Relaxed crystal structures

HfZr2C2 (Fddd), relaxed in r2SCAN:
{"group": "Fddd", "origin": 2, "cell": {"a": 9.337, "b": 6.64, "c": 19.946}, "sites": [["Hf", "16f", 0.125, 0.3623, 0.125], ["Zr", "32h", 0.3677, 0.1324, 0.0449], ["C", "16g", 0.125, 0.125, 0.0432], ["C", "16g", 0.125, 0.125, 0.375]]}

HfZr3C2 (P-3m1), no spin, relaxed in r2SCAN:
{"group": "P-3m1", "cell": {"a": 6.636, "c": 5.415}, "sites": [["Hf", "2d", "1/3", "2/3", 0.2264], ["Zr", "6i", 0.1663, 0.8337, 0.7638], ["C", "1a", 0, 0, 0], ["C", "3e", 0.5, 0, 0]]}

HfTiC (C2/m), relaxed in PBEsol:
{"group": "C2/m", "cell": {"a": 10.216, "b": 3.156, "c": 5.483, "beta": 98.43}, "sites": [["Hf", "4i", 0.1232, 0, 0.3653], ["Ti", "4i", 0.3891, 0, 0.1346], ["C", "2a", 0, 0, 0], ["C", "2d", 0, 0.5, 0.5]]}
